Relaxed structures from a DFT study of Sc on Co's site at the basal ⟨a⟩ edge dislocation in Co (P63/mmc)

They can include metastable forms and reference structures, such as a clean host or a free molecule. Learned potentials proposed many of the starting structures, and made any amorphous part.

The defect in the dipole's cell (Co743Sc, net moment 1231.3 μB), relaxed in RPBE with the first 504 atoms held:
744
Lattice="39.1538 0 0 0.0682 24.4975 2.1788 0 0 8.7151" pbc="T T T"
Co 9.427 5.296 0.511
Co 12.111 5.293 0.528
Co 4.012 5.225 0.642
Co 6.728 5.303 0.561
Co 14.832 5.261 0.603
Co 19.924 0.987 0.742
Co 1.569 1.085 0.725
Co 17.309 1.12 0.718
Co 4.181 1.202 0.7
Co 14.694 1.227 0.691
Co 6.795 1.272 0.68
Co 9.428 1.291 0.673
Co 12.07 1.279 0.676
Co 25.227 4.828 0.71
Co 27.77 4.785 0.712
Co 30.311 4.782 0.713
Co 32.853 4.818 0.712
Co 22.678 4.904 0.705
Co 35.397 4.888 0.71
Co 20.113 5.01 0.694
Co 37.952 4.985 0.704
Co 1.378 5.101 0.686
Co 17.511 5.135 0.667
Co 27.724 0.73 0.791
Co 25.126 0.775 0.777
Co 22.529 0.862 0.76
Co 5.88 9.446 0.857
Co 10.704 9.447 0.927
Co 8.297 9.457 0.914
Co 13.114 9.45 0.887
Co 8.098 3.301 1.234
Co 10.758 3.294 1.22
Co 2.815 3.167 1.345
Co 16.056 3.208 1.316
Co 5.452 3.277 1.287
Co 13.414 3.287 1.257
Co 29.032 2.748 1.447
Co 23.881 2.838 1.432
Co 26.457 2.773 1.443
Co 31.605 2.765 1.446
Co 34.178 2.823 1.438
Co 21.295 2.939 1.408
Co 36.756 2.914 1.421
Co 0.197 3.033 1.391
Co 18.688 3.068 1.37
Co 26.546 6.84 1.409
Co 29.05 6.818 1.407
Co 31.555 6.834 1.409
Co 24.046 6.899 1.417
Co 34.058 6.886 1.416
Co 21.556 6.989 1.432
Co 36.555 6.968 1.428
Co 39.034 7.077 1.449
Co 24.162 10.996 1.392
Co 21.711 11.099 1.433
Co 21.816 15.221 1.413
Co 19.091 7.109 1.463
Co 2.326 7.209 1.496
Co 16.668 7.256 1.538
Co 19.27 11.233 1.478
Co 16.831 11.371 1.524
Co 19.377 15.364 1.459
Co 16.923 15.485 1.489
Co 7.018 15.61 1.521
Co 9.498 15.634 1.53
Co 11.977 15.621 1.527
Co 14.454 15.571 1.511
Co 4.726 7.351 1.606
Co 4.603 11.448 1.552
Co 7.053 11.51 1.598
Co 9.497 11.519 1.625
Co 11.937 11.513 1.614
Co 14.385 11.471 1.573
Co 7.105 7.394 1.748
Co 14.284 7.38 1.679
Co 9.499 7.357 1.81
Co 11.901 7.366 1.789
Co 8.084 5.301 2.708
Co 10.768 5.293 2.689
Co 13.466 5.29 2.739
Co 2.685 5.163 2.847
Co 16.184 5.202 2.819
Co 5.364 5.279 2.782
Co 24.104 8.946 2.848
Co 26.58 8.887 2.831
Co 24.179 13.047 2.793
Co 21.736 13.16 2.842
Co 21.909 17.282 2.842
Co 23.828 0.813 2.948
Co 21.228 0.921 2.93
Co 0.264 1.021 2.915
Co 2.875 1.147 2.892
Co 18.617 1.054 2.909
Co 5.487 1.244 2.867
Co 16.001 1.18 2.883
Co 8.109 1.286 2.854
Co 10.75 1.288 2.852
Co 13.384 1.26 2.861
Co 26.499 4.802 2.89
Co 29.041 4.779 2.891
Co 31.582 4.795 2.891
Co 34.124 4.849 2.89
Co 23.953 4.862 2.887
Co 36.673 4.933 2.886
Co 0.084 5.042 2.875
Co 21.398 4.954 2.88
Co 18.818 5.07 2.862
Co 21.639 9.041 2.872
Co 19.189 9.169 2.905
Co 2.234 9.27 2.934
Co 19.297 13.301 2.887
Co 16.854 13.429 2.932
Co 19.474 17.422 2.902
Co 17 17.535 2.927
Co 14.507 17.618 2.94
Co 6.996 17.656 2.944
Co 9.501 17.681 2.947
Co 12.005 17.668 2.946
Co 17.234 21.588 2.938
Co 4.356 21.657 2.92
Co 6.929 21.723 2.91
Co 12.077 21.736 2.91
Co 14.652 21.68 2.919
Co 9.502 21.751 2.907
Co 26.424 0.747 2.964
Co 16.754 9.315 2.956
Co 4.665 9.403 2.997
Co 14.325 9.43 3.032
Co 4.591 13.5 2.958
Co 14.402 13.522 2.971
Co 7.047 13.562 2.987
Co 9.499 13.581 2.998
Co 11.949 13.57 2.994
Co 22.46 21.324 3.022
Co 19.834 21.465 2.972
Co 9.501 9.449 3.107
Co 7.091 9.462 3.068
Co 11.908 9.45 3.091
Co 6.774 3.299 3.437
Co 9.428 3.297 3.399
Co 12.088 3.293 3.412
Co 1.503 3.099 3.549
Co 17.375 3.14 3.523
Co 4.133 3.23 3.496
Co 14.736 3.26 3.465
Co 25.169 2.801 3.617
Co 27.744 2.755 3.625
Co 30.319 2.752 3.626
Co 32.892 2.789 3.622
Co 22.59 2.884 3.6
Co 35.466 2.864 3.609
Co 19.995 3.001 3.57
Co 38.051 2.971 3.586
Co 27.798 6.824 3.586
Co 30.302 6.821 3.586
Co 22.799 6.94 3.602
Co 25.295 6.865 3.591
Co 32.807 6.855 3.591
Co 35.308 6.923 3.6
Co 20.319 7.046 3.622
Co 37.798 7.02 3.615
Co 1.109 7.141 3.646
Co 22.936 11.042 3.591
Co 25.389 10.961 3.555
Co 20.49 11.164 3.634
Co 23.031 15.149 3.56
Co 20.598 15.294 3.617
Co 15.861 19.616 3.647
Co 5.689 19.667 3.643
Co 8.231 19.712 3.642
Co 10.772 19.718 3.642
Co 13.314 19.685 3.644
Co 21.213 23.411 3.63
Co 18.601 23.545 3.607
Co 3.012 23.633 3.595
Co 5.606 23.722 3.579
Co 13.402 23.739 3.573
Co 15.998 23.662 3.589
Co 8.2 23.768 3.565
Co 10.802 23.773 3.561
Co 17.873 7.18 3.671
Co 3.531 7.281 3.721
Co 18.051 11.304 3.68
Co 3.38 11.396 3.708
Co 15.61 11.429 3.727
Co 18.152 15.428 3.654
Co 15.69 15.533 3.68
Co 5.779 15.585 3.692
Co 8.258 15.627 3.706
Co 10.738 15.632 3.709
Co 13.216 15.601 3.699
Co 23.664 19.266 3.73
Co 21.01 19.397 3.677
Co 18.421 19.517 3.656
Co 23.829 23.294 3.657
Co 15.473 7.331 3.782
Co 5.828 11.487 3.755
Co 8.277 11.519 3.794
Co 10.717 11.517 3.803
Co 13.16 11.499 3.775
Co 5.916 7.396 3.861
Co 13.095 7.382 3.925
Co 8.299 7.373 3.97
Co 10.701 7.354 3.988
Co 6.728 5.302 4.919
Co 9.427 5.296 4.868
Co 12.111 5.294 4.886
Co 14.694 1.227 5.049
Co 6.795 1.272 5.037
Co 9.428 1.291 5.031
Co 12.07 1.279 5.034
Co 1.378 5.101 5.043
Co 17.511 5.135 5.024
Co 4.011 5.226 4.999
Co 14.831 5.261 4.96
Co 25.342 8.911 5.017
Co 27.82 8.871 5.004
Co 22.87 8.989 5.038
Co 22.956 13.097 4.997
Co 20.517 13.23 5.044
Co 23.109 17.205 4.966
Co 27.724 0.73 5.149
Co 25.126 0.775 5.135
Co 22.529 0.862 5.118
Co 19.924 0.987 5.099
Co 1.569 1.085 5.083
Co 17.309 1.12 5.075
Co 4.181 1.202 5.058
Co 25.227 4.828 5.067
Co 27.77 4.785 5.07
Co 30.311 4.782 5.07
Co 32.853 4.818 5.07
Co 22.678 4.904 5.063
Co 35.397 4.888 5.068
Co 20.113 5.01 5.052
Co 37.952 4.985 5.061
Co 20.412 9.102 5.065
Co 1.014 9.201 5.09
Co 17.97 9.241 5.106
Co 3.45 9.34 5.14
Co 18.077 13.368 5.088
Co 15.628 13.481 5.131
Co 20.697 17.355 5.057
Co 18.241 17.482 5.096
Co 5.744 17.63 5.119
Co 13.257 17.647 5.123
Co 15.755 17.58 5.113
Co 8.248 17.673 5.125
Co 10.753 17.679 5.126
Co 18.531 21.53 5.132
Co 15.941 21.639 5.106
Co 5.642 21.695 5.093
Co 8.215 21.742 5.087
Co 10.789 21.749 5.087
Co 13.364 21.713 5.092
Co 5.88 9.446 5.214
Co 15.539 9.382 5.171
Co 13.114 9.45 5.245
Co 5.819 13.536 5.153
Co 8.274 13.576 5.174
Co 10.724 13.579 5.176
Co 13.175 13.552 5.164
Co 23.78 21.263 5.231
Co 21.144 21.395 5.174
Co 10.704 9.447 5.285
Co 8.297 9.457 5.272
Co 5.452 3.278 5.645
Co 8.099 3.301 5.591
Co 10.759 3.294 5.577
Co 13.414 3.287 5.615
Co 0.197 3.033 5.748
Co 18.688 3.068 5.727
Co 2.815 3.167 5.703
Co 16.056 3.208 5.674
Co 24.162 10.996 5.749
Co 6.902 23.75 5.75
Co 9.5 23.775 5.739
Co 12.103 23.761 5.744
Co 29.031 2.748 5.805
Co 23.881 2.838 5.789
Co 26.457 2.773 5.801
Co 31.605 2.765 5.803
Co 34.178 2.823 5.795
Co 21.295 2.939 5.766
Co 36.756 2.914 5.778
Co 26.546 6.84 5.767
Co 29.05 6.818 5.765
Co 31.555 6.834 5.767
Co 24.046 6.899 5.774
Co 34.058 6.886 5.774
Co 21.556 6.989 5.789
Co 36.555 6.968 5.786
Co 19.091 7.109 5.82
Co 39.034 7.077 5.806
Co 21.711 11.099 5.791
Co 19.27 11.233 5.835
Co 21.816 15.221 5.771
Co 19.377 15.364 5.816
Co 16.923 15.485 5.847
Co 19.71 19.459 5.843
Co 17.138 19.57 5.829
Co 6.96 19.694 5.821
Co 9.501 19.72 5.82
Co 12.043 19.706 5.822
Co 14.587 19.655 5.824
Co 22.522 23.348 5.822
Co 25.137 23.254 5.847
Co 19.906 23.478 5.797
Co 17.298 23.608 5.777
Co 4.309 23.683 5.766
Co 14.7 23.706 5.76
Co 2.326 7.209 5.854
Co 16.668 7.256 5.895
Co 4.603 11.448 5.91
Co 16.831 11.371 5.882
Co 14.385 11.471 5.93
Co 7.018 15.61 5.879
Co 9.498 15.634 5.888
Co 11.977 15.621 5.884
Co 14.454 15.571 5.869
Co 22.325 19.331 5.877
Co 4.726 7.352 5.964
Co 14.284 7.38 6.036
Co 7.053 11.51 5.956
Co 9.497 11.519 5.982
Co 11.937 11.513 5.972
Co 7.105 7.393 6.106
Co 11.901 7.366 6.147
Co 9.498 7.357 6.167
Co 10.768 5.293 7.047
Co 5.364 5.28 7.14
Co 8.084 5.301 7.065
Co 13.467 5.29 7.097
Co 2.875 1.147 7.249
Co 5.487 1.244 7.225
Co 16.001 1.18 7.24
Co 8.109 1.286 7.211
Co 10.75 1.288 7.21
Co 13.385 1.26 7.218
Co 26.499 4.802 7.247
Co 29.041 4.779 7.249
Co 31.582 4.795 7.249
Co 34.124 4.849 7.248
Co 23.953 4.862 7.244
Co 36.673 4.933 7.244
Co 0.084 5.042 7.233
Co 21.398 4.954 7.237
Co 18.818 5.07 7.22
Co 2.685 5.163 7.205
Co 16.184 5.202 7.176
Co 24.104 8.946 7.205
Co 26.58 8.887 7.188
Co 21.639 9.041 7.229
Co 24.179 13.047 7.151
Co 21.736 13.16 7.199
Co 19.297 13.3 7.245
Co 21.909 17.282 7.2
Co 26.424 0.747 7.322
Co 23.828 0.813 7.305
Co 21.228 0.921 7.288
Co 0.264 1.021 7.273
Co 18.617 1.054 7.266
Co 19.189 9.169 7.262
Co 2.234 9.27 7.291
Co 16.754 9.314 7.314
Co 16.854 13.429 7.289
Co 4.591 13.5 7.315
Co 14.402 13.522 7.328
Co 7.047 13.562 7.345
Co 19.474 17.422 7.259
Co 17.001 17.535 7.285
Co 14.507 17.618 7.297
Co 6.996 17.656 7.302
Co 9.501 17.681 7.305
Co 12.005 17.668 7.304
Co 19.834 21.465 7.33
Co 17.234 21.588 7.296
Co 4.356 21.658 7.278
Co 6.929 21.723 7.268
Co 12.077 21.736 7.267
Co 14.652 21.68 7.276
Co 9.502 21.751 7.265
Co 4.665 9.403 7.354
Co 14.325 9.43 7.389
Co 7.091 9.461 7.426
Co 11.908 9.45 7.449
Co 9.499 13.581 7.356
Co 11.949 13.57 7.351
Co 22.461 21.324 7.38
Co 9.501 9.449 7.464
Co 6.773 3.299 7.794
Co 9.428 3.296 7.756
Co 12.088 3.293 7.769
Co 14.736 3.26 7.823
Co 19.995 3.001 7.927
Co 38.051 2.971 7.944
Co 1.503 3.099 7.906
Co 17.375 3.14 7.881
Co 4.133 3.23 7.853
Co 27.798 6.824 7.944
Co 30.302 6.821 7.944
Co 25.295 6.865 7.948
Co 32.807 6.855 7.948
Co 22.936 11.042 7.948
Co 25.389 10.961 7.912
Co 23.031 15.149 7.917
Co 5.605 23.722 7.937
Co 13.402 23.739 7.93
Co 15.998 23.662 7.947
Co 8.2 23.768 7.922
Co 10.802 23.773 7.919
Co 25.169 2.801 7.975
Co 27.744 2.755 7.982
Co 30.319 2.752 7.983
Co 32.892 2.789 7.979
Co 22.59 2.884 7.958
Co 35.466 2.864 7.967
Co 22.799 6.94 7.959
Co 35.308 6.923 7.958
Co 20.319 7.046 7.98
Co 37.798 7.02 7.973
Co 1.109 7.141 8.003
Co 17.873 7.18 8.028
Co 20.49 11.164 7.992
Co 18.051 11.304 8.037
Co 20.598 15.294 7.975
Co 18.152 15.428 8.011
Co 15.69 15.532 8.037
Co 5.779 15.585 8.049
Co 21.01 19.397 8.035
Co 18.421 19.517 8.013
Co 15.861 19.616 8.005
Co 5.689 19.667 8
Co 8.231 19.712 7.999
Co 10.772 19.718 8
Co 13.314 19.685 8.001
Co 23.829 23.294 8.014
Co 21.214 23.411 7.987
Co 18.601 23.545 7.965
Co 3.012 23.633 7.953
Co 3.531 7.281 8.078
Co 15.473 7.33 8.139
Co 3.38 11.396 8.066
Co 15.61 11.429 8.085
Co 5.828 11.487 8.112
Co 13.16 11.5 8.132
Co 8.258 15.627 8.063
Co 10.738 15.632 8.067
Co 13.216 15.601 8.056
Co 23.664 19.265 8.088
Co 5.916 7.397 8.218
Co 8.276 11.519 8.152
Co 10.717 11.517 8.16
Co 8.298 7.372 8.327
Co 10.701 7.354 8.346
Co 13.095 7.382 8.282
Co 23.109 17.205 9.323
Co 25.342 8.911 9.374
Co 27.82 8.871 9.362
Co 22.87 8.989 9.395
Co 20.412 9.102 9.423
Co 1.014 9.201 9.448
Co 22.956 13.097 9.354
Co 20.517 13.23 9.401
Co 18.077 13.368 9.446
Co 20.697 17.355 9.415
Co 5.642 21.695 9.45
Co 8.215 21.742 9.444
Co 10.789 21.749 9.444
Co 13.364 21.713 9.449
Co 17.97 9.241 9.464
Co 3.45 9.34 9.498
Co 15.539 9.382 9.529
Co 5.819 13.536 9.511
Co 15.628 13.481 9.489
Co 8.274 13.576 9.531
Co 10.724 13.579 9.534
Co 13.175 13.551 9.521
Co 18.241 17.482 9.453
Co 5.744 17.63 9.477
Co 13.257 17.647 9.48
Co 15.755 17.58 9.471
Co 8.248 17.673 9.482
Co 10.753 17.679 9.484
Co 21.144 21.395 9.532
Co 18.531 21.53 9.49
Co 15.941 21.639 9.463
Co 23.78 21.263 9.588
Co 17.298 23.608 10.134
Co 4.309 23.683 10.124
Co 6.902 23.75 10.108
Co 14.7 23.706 10.117
Co 9.5 23.776 10.097
Co 12.103 23.761 10.102
Co 22.325 19.33 10.234
Co 19.71 19.459 10.2
Co 17.138 19.57 10.187
Co 6.96 19.694 10.178
Co 9.501 19.72 10.178
Co 12.043 19.706 10.179
Co 14.587 19.655 10.181
Co 22.522 23.348 10.18
Co 25.137 23.254 10.204
Co 19.906 23.478 10.154
Co 38.118 0.959 0.746
Co 30.323 0.734 0.794
Co 32.921 0.766 0.781
Co 35.518 0.846 0.765
Co 24.247 15.087 1.341
Co 26.616 10.937 1.364
Co 29.067 10.92 1.354
Co 31.516 10.918 1.359
Co 33.972 10.97 1.379
Co 36.428 11.056 1.422
Co 36.315 15.207 1.413
Co 38.873 11.196 1.464
Co 2.16 11.331 1.507
Co 38.776 15.321 1.451
Co 2.077 15.452 1.482
Co 4.543 15.549 1.504
Co 29.033 17.147 2.535
Co 26.656 17.123 2.583
Co 31.37 17.124 2.568
Co 26.627 12.989 2.747
Co 29.066 12.978 2.727
Co 31.505 12.973 2.735
Co 24.29 17.136 2.714
Sc 33.872 17.189 2.665
Co 29.058 8.864 2.822
Co 31.537 8.877 2.828
Co 34.017 8.927 2.844
Co 33.968 13.017 2.78
Co 36.424 13.111 2.823
Co 36.362 17.246 2.834
Co 36.817 0.9 2.936
Co 36.49 9.013 2.866
Co 38.947 9.131 2.892
Co 38.858 13.256 2.874
Co 2.144 13.393 2.917
Co 38.729 17.386 2.896
Co 2.022 17.506 2.922
Co 4.501 17.597 2.935
Co 1.775 21.559 2.944
Co 29.022 0.726 2.972
Co 31.623 0.745 2.967
Co 34.219 0.8 2.953
Co 35.718 21.33 3.018
Co 38.332 21.437 2.98
Co 25.098 21.222 3.079
Co 27.745 21.206 3.122
Co 30.409 21.202 3.127
Co 33.052 21.239 3.095
Co 27.868 15.047 3.433
Co 30.276 15.043 3.426
Co 27.84 10.922 3.537
Co 30.289 10.917 3.534
Co 32.743 10.944 3.546
Co 32.679 14.97 3.49
Co 25.457 15.052 3.483
Co 35.202 11.01 3.58
Co 37.654 11.124 3.624
Co 35.156 15.045 3.567
Co 37.576 15.246 3.609
Co 0.859 15.389 3.648
Co 3.146 19.592 3.649
Co 36.961 23.394 3.641
Co 0.413 23.513 3.616
Co 0.942 11.261 3.665
Co 3.312 15.504 3.673
Co 37.146 19.379 3.69
Co 0.588 19.489 3.661
Co 26.444 23.228 3.676
Co 29.079 23.21 3.681
Co 31.713 23.231 3.678
Co 34.345 23.288 3.66
Co 26.385 19.205 3.81
Co 29.073 19.205 3.837
Co 31.787 19.179 3.8
Co 34.52 19.377 3.791
Co 27.863 17.138 4.731
Co 30.264 17.133 4.726
Co 25.483 17.11 4.817
Co 25.404 13.01 4.948
Co 27.849 12.981 4.912
Co 30.288 12.975 4.906
Co 32.737 12.982 4.947
Co 32.636 17.08 4.878
Co 30.297 8.866 5.002
Co 32.777 8.898 5.014
Co 35.255 8.965 5.033
Co 35.191 13.052 4.993
Co 37.635 13.186 5.03
Co 35.101 17.196 4.986
Co 37.501 17.32 5.042
Co 30.322 0.73 5.148
Co 32.922 0.768 5.139
Co 35.517 0.844 5.125
Co 38.116 0.956 5.105
Co 37.721 9.067 5.057
Co 0.921 13.327 5.076
Co 3.367 13.451 5.117
Co 0.784 17.449 5.093
Co 3.255 17.555 5.11
Co 0.476 21.499 5.14
Co 3.066 21.612 5.11
Co 37.016 21.373 5.183
Co 26.418 21.208 5.283
Co 29.072 21.205 5.303
Co 31.734 21.199 5.286
Co 34.379 21.281 5.266
Co 26.666 15.045 5.633
Co 29.073 15.048 5.603
Co 31.477 15.024 5.631
Co 26.614 10.936 5.722
Co 29.064 10.917 5.713
Co 31.513 10.923 5.717
Co 33.973 10.965 5.739
Co 24.245 15.087 5.7
Co 33.915 15.069 5.662
Co 36.431 11.06 5.779
Co 38.876 11.194 5.824
Co 36.353 15.184 5.751
Co 38.786 15.324 5.811
Co 2.081 15.452 5.841
Co 1.868 19.542 5.833
Co 4.418 19.634 5.824
Co 33.022 23.251 5.847
Co 35.654 23.335 5.83
Co 38.264 23.448 5.808
Co 1.713 23.575 5.784
Co 2.162 11.331 5.865
Co 4.544 15.548 5.862
Co 25.021 19.218 5.948
Co 33.133 19.207 5.947
Co 35.836 19.318 5.906
Co 38.448 19.431 5.851
Co 27.761 23.216 5.858
Co 30.399 23.213 5.855
Co 27.73 19.206 6.009
Co 30.405 19.204 6
Co 26.673 17.123 6.938
Co 29.069 17.144 6.897
Co 31.467 17.123 6.939
Co 33.876 17.103 7.033
Co 26.629 12.99 7.105
Co 29.07 12.981 7.085
Co 31.51 12.976 7.101
Co 33.962 13.02 7.14
Co 24.297 17.137 7.071
Co 29.058 8.865 7.181
Co 31.536 8.877 7.186
Co 34.017 8.925 7.202
Co 36.49 9.013 7.223
Co 36.417 13.116 7.183
Co 38.854 13.261 7.234
Co 36.289 17.239 7.151
Co 38.705 17.386 7.249
Co 29.02 0.731 7.329
Co 31.621 0.744 7.323
Co 34.219 0.8 7.308
Co 36.817 0.899 7.292
Co 38.947 9.132 7.251
Co 2.142 13.395 7.275
Co 2.014 17.506 7.281
Co 4.499 17.596 7.293
Co 38.324 21.429 7.34
Co 1.773 21.557 7.302
Co 25.097 21.223 7.436
Co 33.047 21.218 7.449
Co 35.699 21.302 7.399
Co 27.741 21.209 7.477
Co 30.387 21.216 7.47
Co 27.873 15.05 7.789
Co 30.283 15.046 7.794
Co 32.696 15.046 7.813
Co 25.459 15.053 7.841
Co 27.84 10.924 7.894
Co 30.289 10.92 7.894
Co 32.744 10.941 7.901
Co 35.2 11.012 7.933
Co 35.128 15.101 7.875
Co 37.652 11.128 7.982
Co 0.941 11.263 8.022
Co 37.557 15.251 7.97
Co 0.851 15.393 8.006
Co 3.309 15.505 8.031
Co 0.582 19.485 8.019
Co 3.144 19.591 8.006
Co 26.444 23.23 8.033
Co 29.077 23.215 8.041
Co 31.714 23.232 8.029
Co 34.336 23.28 8.014
Co 36.955 23.383 7.997
Co 0.411 23.51 7.974
Co 31.706 19.225 8.147
Co 34.446 19.246 8.102
Co 37.134 19.362 8.052
Co 26.378 19.205 8.163
Co 29.053 19.211 8.194
Co 27.863 17.14 9.082
Co 30.265 17.146 9.08
Co 32.652 17.149 9.076
Co 25.484 17.11 9.173
Co 35.112 17.17 9.194
Co 25.405 13.011 9.305
Co 27.851 12.984 9.268
Co 30.291 12.986 9.27
Co 32.728 12.982 9.291
Co 35.201 13.049 9.334
Co 30.297 8.865 9.36
Co 32.777 8.897 9.371
Co 35.255 8.966 9.39
Co 37.721 9.067 9.414
Co 37.632 13.197 9.391
Co 0.92 13.33 9.432
Co 37.494 17.316 9.397
Co 0.78 17.449 9.446
Co 3.366 13.452 9.474
Co 3.254 17.555 9.466
Co 37.018 21.36 9.542
Co 0.474 21.495 9.497
Co 3.066 21.612 9.467
Co 26.417 21.208 9.639
Co 31.696 21.25 9.631
Co 34.39 21.266 9.594
Co 29.065 21.213 9.664
Co 26.673 15.046 9.989
Co 33.911 14.982 9.993
Co 29.087 15.051 9.961
Co 31.52 15.076 9.984
Co 1.712 23.574 10.141
Co 38.441 19.426 10.21
Co 1.866 19.541 10.189
Co 4.418 19.633 10.181
Co 27.757 23.218 10.217
Co 30.389 23.228 10.223
Co 33.032 23.252 10.205
Co 35.651 23.339 10.182
Co 38.26 23.446 10.163
Co 25.023 19.216 10.308
Co 33.022 19.344 10.255
Co 35.797 19.286 10.255
Co 27.721 19.208 10.367
Co 30.396 19.218 10.363
